Relaxed point defects in Ta2O5 (I4/mmm)

Each is one defect in a periodic cell, named by the atoms that it adds and removes. Nearby atoms may have rearranged, and its site needn't be the most stable one. Unless it was free, the lattice is the bulk crystal's, which may come from another functional.

Ta in place of one O atom (O119Ta49, charge +2, atomic moments summing to 0.7 μB), loosely relaxed in r2SCAN:
168
Lattice="0 0 -11.4233 10.2043 -10.2043 -5.7116 -10.2043 -10.2043 -5.7116" pbc="T T T"
O -0.019 -17.428 -20.941
O -1.439 -18.964 -19.032
O 1.409 -18.979 -19.036
Ta -0.013 -17.708 -19.037
O -4.218 -16.181 -19.019
O 1.44 -16.152 -19.04
O -1.409 -16.097 -19.028
Ta -2.776 -14.952 -19.031
Ta 2.796 -15.005 -19.044
O -0.005 -17.423 -17.134
O 3.09 -14.552 -17.134
O -5.977 -14.428 -17.136
O -3.035 -14.416 -17.135
Ta 4.782 -12.989 -17.134
Ta -4.811 -12.935 -17.135
O -6.059 -11.665 -17.136
O 3.13 -11.65 -17.135
O 8.73 -11.669 -17.135
O 5.915 -11.62 -17.134
O 0.058 -11.546 -17.135
O -3.384 -11.275 -17.135
Ta -1.867 -10.361 -17.135
Ta 2.07 -10.231 -17.135
Ta 7.508 -10.208 -17.134
O -1.4 -13.306 -15.253
O -4.2 -7.226 -15.296
O -1.378 -7.039 -15.271
O -1.439 -18.964 -15.236
O 1.408 -18.98 -15.234
Ta -0.013 -17.708 -15.231
O -4.218 -16.181 -15.25
O 1.441 -16.153 -15.228
O -1.409 -16.097 -15.241
Ta -2.776 -14.952 -15.239
Ta 2.796 -15.005 -15.225
O 1.448 -13.355 -15.242
O 4.303 -13.256 -15.228
O -4.285 -13.193 -15.24
Ta 0.037 -12.268 -15.212
O -1.297 -10.331 -15.21
O -7.276 -10.176 -15.232
O 1.373 -10.181 -15.219
O 7.235 -10.208 -15.228
Ta 0.113 -8.295 -15.197
O 4.275 -7.165 -15.229
O 1.422 -7.118 -15.242
O -5.901 -8.827 -13.354
O -3.062 -8.795 -13.381
O -5.938 -6.028 -13.405
O -0.019 -17.428 -13.328
O -3.047 -14.471 -13.335
O 3.023 -14.486 -13.323
O 5.938 -14.417 -13.282
Ta -4.777 -12.949 -13.331
Ta 4.717 -12.915 -13.325
O -5.933 -11.594 -13.328
O -3.122 -11.623 -13.304
O 0.026 -11.573 -13.324
O 3.104 -11.619 -13.33
O 5.917 -11.609 -13.332
O 8.789 -11.614 -13.323
Ta -7.535 -10.196 -13.326
Ta -2.011 -10.242 -13.33
Ta 2.031 -10.196 -13.304
Ta 7.522 -10.19 -13.325
O -0.007 -8.891 -13.296
O 3.108 -8.787 -13.314
O 5.915 -8.794 -13.325
Ta -4.737 -7.496 -13.334
Ta 4.766 -7.43 -13.324
O -3.042 -5.935 -13.318
O 3.022 -5.922 -13.328
O 1.449 -18.914 -11.423
Ta -0.03 -17.712 -11.423
O 4.127 -16.185 -11.424
O -1.435 -16.121 -11.423
O 1.341 -16.07 -11.422
Ta -2.785 -14.956 -11.423
Ta 2.667 -14.896 -11.423
O -1.423 -13.316 -11.422
O 1.413 -13.272 -11.422
O -4.307 -13.236 -11.424
O 4.265 -13.216 -11.423
Ta -0.031 -12.218 -11.423
O -7.236 -10.152 -11.424
O -1.346 -10.249 -11.423
O 1.348 -10.203 -11.423
O 7.229 -10.214 -11.423
Ta -0.005 -8.176 -11.424
O -4.296 -7.225 -11.424
O 4.27 -7.168 -11.423
O -1.438 -7.113 -11.424
O 1.392 -7.079 -11.424
Ta -2.744 -5.455 -11.423
Ta 2.76 -5.43 -11.424
O -1.39 -4.311 -11.424
O 1.414 -4.259 -11.424
O -4.191 -4.237 -11.423
Ta -0.019 -2.684 -11.424
O 1.349 -1.374 -11.424
O 5.937 -14.417 -9.564
O -0.007 -8.891 -9.551
O -3.047 -14.471 -9.512
O 3.023 -14.487 -9.523
Ta -4.777 -12.949 -9.516
Ta 4.717 -12.915 -9.52
O -5.934 -11.594 -9.519
O -3.122 -11.623 -9.543
O 0.026 -11.573 -9.521
O 3.104 -11.619 -9.515
O 5.916 -11.609 -9.514
O 8.788 -11.614 -9.523
Ta -7.536 -10.196 -9.522
Ta -2.011 -10.241 -9.516
Ta 2.031 -10.196 -9.543
Ta 7.522 -10.19 -9.52
O -5.902 -8.827 -9.494
O -3.061 -8.794 -9.465
O 3.108 -8.787 -9.533
O 5.914 -8.794 -9.521
Ta -4.738 -7.496 -9.514
Ta 4.766 -7.431 -9.523
O -3.041 -5.935 -9.529
O 3.022 -5.922 -9.519
O -0.003 -2.954 -9.516
O -5.938 -6.027 -9.441
Ta -2.824 -5.353 -7.708
O -1.452 -4.24 -7.674
O 1.448 -13.355 -7.604
O -1.4 -13.306 -7.592
O 4.303 -13.256 -7.618
O -4.285 -13.193 -7.607
Ta 0.036 -12.268 -7.633
O -1.296 -10.331 -7.637
O -7.277 -10.176 -7.616
O 1.373 -10.18 -7.627
O 7.235 -10.208 -7.617
Ta 0.113 -8.295 -7.649
O -4.2 -7.226 -7.551
O 4.276 -7.165 -7.617
O 1.423 -7.118 -7.607
O -1.377 -7.037 -7.576
Ta 2.769 -5.428 -7.617
O 1.373 -4.314 -7.609
O 4.195 -4.194 -7.631
Ta 0.007 -2.672 -7.613
O 1.439 -1.44 -7.584
Ta -7.568 -10.2 -5.712
O -5.872 -8.872 -5.713
O 0.073 -8.868 -5.712
O 3.136 -8.814 -5.712
O 5.926 -8.792 -5.711
O 8.787 -8.8 -5.711
Ta -1.801 -7.609 -5.712
Ta -4.911 -7.391 -5.712
Ta 4.768 -7.434 -5.712
O 5.974 -5.976 -5.711
O -2.977 -5.941 -5.712
O 3.032 -5.923 -5.712
O -0.053 -3.004 -5.712
Ta 2.769 -5.428 -3.808
O 1.373 -4.313 -3.815
O -1.452 -4.241 -3.75
O 4.196 -4.194 -3.795
Ta 0.007 -2.673 -3.812
O 1.439 -1.44 -3.841
Ta -2.824 -5.354 -3.715
O -0.003 -2.954 -1.908

Ta in place of one O atom (O119Ta49, charge +4, atomic moments summing to 0.7 μB), loosely relaxed in r2SCAN:
168
Lattice="0 0 -11.4233 10.2043 -10.2043 -5.7116 -10.2043 -10.2043 -5.7116" pbc="T T T"
O 0.03 -17.509 -20.922
Ta -2.758 -14.975 -19.052
Ta -0.026 -17.726 -19
O -4.199 -16.19 -19.02
O -1.396 -16.129 -19.011
O 1.396 -16.146 -19.019
Ta 2.753 -14.993 -19.038
O -3.281 -11.409 -17.428
O -0.048 -11.547 -17.161
O 0.055 -17.523 -17.093
O 3.035 -14.509 -17.138
O -3.099 -14.417 -17.132
Ta -4.745 -13.132 -17.103
Ta 4.746 -12.987 -17.135
O 3.114 -11.633 -17.14
O 5.911 -11.635 -17.122
O 8.78 -11.618 -17.121
Ta 7.459 -10.212 -17.115
O -5.747 -11.442 -17.039
Ta -7.74 -10.219 -17.041
O -4.209 -16.166 -15.261
O -1.43 -13.304 -15.283
O -1.409 -10.213 -15.276
O 1.327 -10.214 -15.257
O -7.257 -10.048 -15.276
O -1.417 -7.096 -15.28
O -1.388 -19.011 -15.195
Ta 0.012 -17.743 -15.181
O -1.392 -16.143 -15.244
O 1.407 -16.148 -15.219
Ta -2.739 -14.981 -15.199
Ta 2.749 -14.98 -15.232
O 1.406 -13.34 -15.245
O 4.292 -13.282 -15.226
O -4.264 -13.194 -15.233
Ta 0.007 -12.244 -15.249
O 7.229 -10.23 -15.21
Ta 0.016 -8.168 -15.247
O -4.315 -7.256 -15.226
O 1.414 -7.075 -15.235
O 4.287 -7.141 -15.227
O -5.992 -14.384 -13.357
O -8.739 -11.607 -13.418
O -0.022 -11.56 -13.358
O -0.025 -8.865 -13.36
O -0.047 -17.403 -13.298
O -3.04 -14.479 -13.327
O 3.035 -14.54 -13.321
Ta 4.766 -12.998 -13.32
Ta -4.779 -12.937 -13.316
O 5.939 -11.657 -13.301
O -5.938 -11.57 -13.34
O -3.123 -11.614 -13.333
O 3.129 -11.634 -13.343
Ta -7.531 -10.18 -13.325
Ta -2.032 -10.207 -13.347
Ta 2.043 -10.22 -13.348
Ta 7.504 -10.217 -13.302
O -8.766 -8.784 -13.304
O -3.112 -8.791 -13.335
O 3.113 -8.795 -13.347
O 5.922 -8.803 -13.314
O 8.771 -8.784 -13.304
Ta -4.773 -7.466 -13.308
Ta 4.762 -7.45 -13.324
O -5.991 -6.028 -13.33
O -3.013 -5.91 -13.349
O 3.046 -5.887 -13.322
O -5.924 -8.835 -13.236
O 1.351 -18.99 -11.52
O 1.411 -7.129 -11.454
O 1.449 -1.507 -11.518
Ta -0.13 -17.666 -11.398
O -4.237 -16.164 -11.424
O -1.457 -16.12 -11.357
O 1.3 -16.085 -11.398
Ta 2.668 -14.955 -11.42
Ta -2.805 -14.942 -11.414
O -1.429 -13.31 -11.428
O 1.404 -13.311 -11.447
O 4.28 -13.307 -11.426
O -4.311 -13.205 -11.418
Ta -0.016 -12.227 -11.447
O -7.393 -10.259 -11.37
O -1.348 -10.204 -11.446
O 1.353 -10.22 -11.45
O 7.241 -10.218 -11.4
Ta -0.019 -8.202 -11.449
O -4.236 -7.161 -11.439
O -1.411 -7.094 -11.434
O 4.285 -7.146 -11.426
Ta -2.784 -5.459 -11.432
Ta 2.673 -5.506 -11.418
O -1.424 -4.29 -11.374
O 1.344 -4.331 -11.402
O -4.216 -4.242 -11.426
O 4.094 -4.119 -11.389
Ta -0.11 -2.755 -11.397
Ta -7.449 -10.166 -9.553
O -5.858 -8.835 -9.601
Ta -4.747 -7.418 -9.554
O -3.066 -14.457 -9.506
O 3.034 -14.538 -9.53
O -6.01 -14.371 -9.541
Ta -4.768 -12.962 -9.504
Ta 4.774 -12.995 -9.526
O 5.956 -11.662 -9.519
O -3.108 -11.62 -9.501
O -0.002 -11.564 -9.542
O 3.138 -11.636 -9.544
Ta -2.009 -10.213 -9.545
Ta 2.057 -10.217 -9.546
Ta 7.521 -10.215 -9.498
O 0.009 -8.858 -9.545
O -3.094 -8.799 -9.507
O 3.139 -8.802 -9.543
O 5.954 -8.779 -9.508
Ta 4.775 -7.443 -9.52
O -5.994 -6.021 -9.542
O -3.04 -5.941 -9.51
O 3.031 -5.912 -9.527
O 0.034 -2.922 -9.503
O -5.89 -11.549 -9.35
O -8.692 -8.776 -9.308
O -8.672 -11.579 -9.221
Ta 0.029 -8.17 -7.653
O -4.335 -13.264 -7.599
O -1.423 -13.312 -7.606
O 1.418 -13.34 -7.63
O 4.299 -13.281 -7.626
Ta 0.013 -12.251 -7.649
O -1.295 -10.198 -7.649
O 1.371 -10.21 -7.635
O 7.219 -10.227 -7.6
O -4.344 -7.277 -7.622
O -1.401 -7.094 -7.625
O 1.431 -7.083 -7.633
O 4.294 -7.149 -7.622
Ta -2.712 -5.432 -7.642
Ta 2.763 -5.426 -7.616
O -4.206 -4.274 -7.593
O -1.383 -4.256 -7.575
O 1.399 -4.275 -7.596
Ta 0.019 -2.664 -7.582
O -1.408 -1.424 -7.588
O -6.642 -9.839 -7.327
Ta -4.895 -9.951 -6.573
O -3.17 -8.845 -5.859
Ta -1.914 -10.201 -5.763
Ta 2.045 -10.209 -5.732
O -0.025 -8.856 -5.735
O 3.113 -8.787 -5.711
O 5.912 -8.788 -5.696
O 8.725 -8.771 -5.695
Ta 4.749 -7.435 -5.71
Ta -4.691 -7.24 -5.679
O -6.201 -6.208 -5.718
O -3.05 -6 -5.727
O 3.037 -5.904 -5.715
O 0.141 -2.821 -5.67
O -4.203 -4.272 -3.864
Ta -2.696 -5.411 -3.789
Ta 2.759 -5.429 -3.808
O 1.41 -4.264 -3.795
O -1.375 -4.231 -3.847
O -1.365 -1.397 -3.774
Ta 0.067 -2.63 -3.748
O -0.025 -3.008 -1.877

Ta in place of one O atom (O119Ta49, charge +6, atomic moments summing to 0.6 μB), loosely relaxed in r2SCAN:
168
Lattice="0 0 -11.4233 10.2043 -10.2043 -5.7116 -10.2043 -10.2043 -5.7116" pbc="T T T"
O -0.01 -17.459 -20.954
Ta -0.02 -17.738 -19.05
O -4.191 -16.202 -19.02
O -1.388 -16.164 -19.015
O 1.419 -16.161 -19.042
Ta -2.746 -15.001 -19.017
Ta 2.754 -14.991 -19.038
O -5.407 -11.201 -17.642
Ta -4.662 -12.957 -17.156
O 0.036 -17.5 -17.14
O -3.133 -14.454 -17.11
O 3.021 -14.509 -17.129
O -6.103 -14.12 -17.144
Ta 4.768 -13.012 -17.124
O -2.852 -11.749 -17.134
O 5.968 -11.698 -17.116
O 0.037 -11.553 -17.117
O 3.171 -11.626 -17.113
O 8.818 -11.581 -17.126
Ta -7.688 -10.223 -17.088
Ta 2.059 -10.228 -17.116
Ta 7.454 -10.21 -17.126
O -7.016 -10.116 -15.36
O 1.343 -18.993 -15.268
O 4.104 -16.248 -15.296
O -1.443 -7.12 -15.335
Ta -0.146 -17.649 -15.24
O -4.227 -16.175 -15.199
O -1.435 -16.091 -15.226
O 1.336 -16.097 -15.244
Ta -2.816 -14.943 -15.198
Ta 2.639 -14.896 -15.233
O -1.427 -13.313 -15.214
O 1.399 -13.279 -15.185
O 4.293 -13.31 -15.215
O -4.3 -13.138 -15.246
Ta -0.038 -12.206 -15.214
O 1.34 -10.179 -15.21
O 7.216 -10.222 -15.222
O -1.4 -10.14 -15.244
Ta 0.037 -8.158 -15.225
O -4.334 -7.444 -15.231
O 4.285 -7.1 -15.212
O 1.404 -7.022 -15.205
O -8.726 -11.593 -13.509
Ta -7.5 -10.186 -13.409
O -8.734 -8.787 -13.417
O 0.062 -17.504 -13.331
O 3.044 -14.579 -13.319
O -3.081 -14.432 -13.314
O -5.975 -14.344 -13.309
Ta 4.776 -13.013 -13.321
Ta -4.756 -12.903 -13.314
O 5.971 -11.703 -13.319
O -3.096 -11.582 -13.314
O 3.159 -11.631 -13.313
O -5.91 -11.538 -13.34
O -0.032 -11.518 -13.311
Ta -2.013 -10.167 -13.305
Ta 2.058 -10.222 -13.313
Ta 7.5 -10.214 -13.317
O -3.107 -8.76 -13.29
O -0.018 -8.809 -13.315
O 3.105 -8.778 -13.311
O 5.909 -8.808 -13.313
O 8.793 -8.809 -13.325
Ta -4.783 -7.488 -13.3
Ta 4.755 -7.448 -13.312
O -5.956 -6.023 -13.33
O -2.995 -5.914 -13.339
O 3.078 -5.823 -13.312
O -5.942 -8.828 -13.197
O -1.442 -16.124 -11.46
O 1.505 -1.52 -11.493
O 1.345 -19.046 -11.369
Ta -0.128 -17.683 -11.425
O -4.234 -16.165 -11.422
O 1.348 -16.126 -11.415
Ta -2.799 -14.956 -11.438
Ta 2.66 -14.936 -11.415
O -1.415 -13.328 -11.41
O 1.406 -13.313 -11.441
O 4.301 -13.333 -11.428
O -4.3 -13.132 -11.384
Ta -0.02 -12.226 -11.412
O -7.357 -10.312 -11.435
O -1.384 -10.159 -11.382
O 1.35 -10.196 -11.413
O 7.221 -10.227 -11.413
Ta 0.048 -8.159 -11.402
O -4.234 -7.248 -11.413
O 4.287 -7.096 -11.413
O 1.422 -7.028 -11.414
Ta -2.76 -5.496 -11.418
Ta 2.758 -5.379 -11.411
O 1.365 -4.278 -11.413
Ta -0.098 -2.74 -11.404
O -1.421 -7.122 -11.332
O -4.222 -4.324 -11.349
O -1.438 -4.3 -11.348
Ta -7.636 -10.099 -9.636
Ta -4.849 -7.333 -9.599
O -3.11 -14.473 -9.509
O 3.038 -14.531 -9.524
O -6.073 -14.174 -9.488
Ta -4.642 -13 -9.47
Ta 4.79 -13.027 -9.525
O -2.847 -11.765 -9.486
O 6.007 -11.728 -9.53
O 0.041 -11.564 -9.504
O 3.198 -11.629 -9.529
Ta -1.974 -10.233 -9.474
Ta 2.071 -10.241 -9.511
Ta 7.477 -10.21 -9.511
O -5.883 -8.915 -9.53
O -0.012 -8.851 -9.497
O 3.09 -8.775 -9.532
O 5.889 -8.804 -9.513
O 8.693 -8.723 -9.507
Ta 4.732 -7.446 -9.507
O 3.066 -5.83 -9.518
O -0.011 -2.94 -9.512
O -3.133 -6.09 -9.44
O -8.613 -11.642 -9.242
O -3.431 -9.178 -9.053
O -5.415 -11.31 -8.923
Ta -5.103 -9.77 -7.653
O -1.352 -13.394 -7.59
O -4.168 -13.293 -7.589
O 1.469 -13.32 -7.612
O 4.357 -13.32 -7.616
Ta 0.028 -12.267 -7.596
O -1.279 -10.248 -7.589
O 1.397 -10.187 -7.604
O 7.193 -10.236 -7.609
Ta 0.053 -8.167 -7.603
O -4.772 -7.634 -7.609
O -1.45 -7.154 -7.585
O 4.257 -7.14 -7.603
O 1.403 -7.021 -7.609
Ta -2.666 -5.429 -7.633
Ta 2.779 -5.382 -7.601
O -4.193 -4.333 -7.597
O -1.35 -4.267 -7.575
O 1.416 -4.23 -7.592
Ta 0.037 -2.632 -7.603
O -1.407 -1.42 -7.601
O -7.015 -9.701 -7.522
O -3.514 -9.18 -6.122
O -3.147 -6.109 -5.781
Ta -2.004 -10.209 -5.725
O -0.005 -8.847 -5.704
O 3.092 -8.772 -5.672
O 5.892 -8.794 -5.698
O 8.714 -8.76 -5.725
Ta 4.731 -7.437 -5.698
O 3.058 -5.845 -5.686
O 0.123 -2.798 -5.682
Ta -4.721 -7.295 -5.637
O -6.129 -6.172 -5.644
O -4.212 -4.356 -3.898
O -1.4 -4.229 -3.878
Ta -2.681 -5.439 -3.781
Ta 2.759 -5.387 -3.791
O 1.388 -4.255 -3.793
Ta 0.041 -2.625 -3.763
O -1.318 -1.322 -3.781
O -0.076 -3.001 -1.888
